Relaxed point defects in Al2CO (R-3m)

Each is one defect in a periodic cell, named by the atoms that it adds and removes. Nearby atoms may have rearranged, and its site needn't be the most stable one. Unless it was free, the lattice is the bulk crystal's, which may come from another functional.

As in place of one O atom (Al48AsC24O23, charge -1), loosely relaxed in r2SCAN:
96
Lattice="-9.1875 -5.3044 0 -9.1875 5.3044 0 3.0625 -3.5363 -9.7519" pbc="T T T"
Al -10.564 -6.052 -9.673
Al -3.066 -3.739 -9.665
Al -6.151 -3.557 -9.742
Al -12.24 -3.502 -9.739
Al 0.007 -3.546 -9.738
Al -4.794 -0.788 -9.687
O -3.056 -5.377 -8.8
O -9.133 -5.262 -8.801
O -6.163 -5.337 -8.826
O -7.709 -2.663 -8.812
O 1.568 -2.657 -8.818
O -13.792 -2.604 -8.819
O -10.688 -2.597 -8.813
O -9.173 -0.045 -8.827
O -6.197 0.031 -8.81
O -12.177 -5.06 -8.749
O -4.799 -2.804 -8.731
O -1.355 -2.791 -8.733
Al -6.139 -5.275 -6.963
Al -9.206 -0.017 -6.963
Al -3.024 0.029 -6.959
Al -9.175 -5.291 -6.918
Al -3.065 -5.31 -6.919
Al -7.673 -2.66 -6.938
Al -4.623 -2.674 -6.933
Al -1.505 -2.681 -6.932
Al 1.536 -2.66 -6.945
Al -13.777 -2.638 -6.947
Al -10.714 -2.644 -6.939
Al -6.139 0.008 -6.927
C -7.651 -6.181 -6.188
C -12.238 -3.518 -6.161
C -3.066 -3.535 -6.17
C -13.799 -0.858 -6.19
C -7.675 -0.891 -6.188
C -4.571 -0.878 -6.233
C -1.518 -0.892 -6.17
C -9.175 1.739 -6.162
C -6.115 1.775 -6.181
C -9.197 -3.531 -6.142
C -6.152 -3.535 -6.117
C -10.722 -0.882 -6.144
Al -10.715 -4.401 -4.859
Al -7.659 -4.418 -4.853
Al -4.596 -4.426 -4.864
Al -12.242 -1.775 -4.878
Al -9.185 -1.775 -4.861
Al -6.142 -1.783 -4.883
Al -3.064 -1.776 -4.891
Al 0.002 -1.77 -4.884
Al -15.314 -1.682 -4.942
Al -7.739 0.84 -4.931
Al -10.717 0.885 -4.864
Al -4.521 0.853 -4.946
C -13.727 -2.617 -3.712
C -6.125 -0.069 -3.729
C -7.713 2.683 -3.713
C -9.196 -5.302 -3.581
C -6.129 -5.321 -3.557
C -7.66 -2.662 -3.572
C -4.597 -2.662 -3.597
C -1.54 -2.651 -3.593
C -10.713 -2.65 -3.571
C -12.243 0.005 -3.591
C -9.176 0.003 -3.554
C -3.075 0.006 -3.578
Al -6.125 1.766 -3.192
Al -12.267 -3.517 -2.798
Al -9.19 -3.538 -2.797
Al -6.125 -3.542 -2.802
Al -16.858 -0.908 -2.795
Al -13.769 -0.901 -2.803
Al -10.718 -0.88 -2.8
Al -7.63 -0.887 -2.797
Al -4.617 -0.887 -2.813
Al -1.541 -0.884 -2.809
Al -12.252 1.77 -2.816
Al -9.179 1.789 -2.802
As -6.136 1.77 -0.992
O -6.118 -3.555 -0.919
O -12.142 -3.507 -0.905
O -9.191 -3.537 -0.921
O -7.687 -1.008 -0.91
O -4.56 -1.002 -0.921
O -10.708 -0.87 -0.92
O -1.559 -0.871 -0.922
O -16.929 -0.79 -0.899
O -13.689 -0.774 -0.921
O -12.249 1.771 -0.936
O -9.321 1.789 -0.909
Al -9.215 -5.261 0
Al -10.685 -2.655 -0.001
Al -7.681 -2.688 -0.001
Al -12.229 0.048 -0.008
Al -13.756 2.618 -0.012
Al -10.774 2.649 -0.005
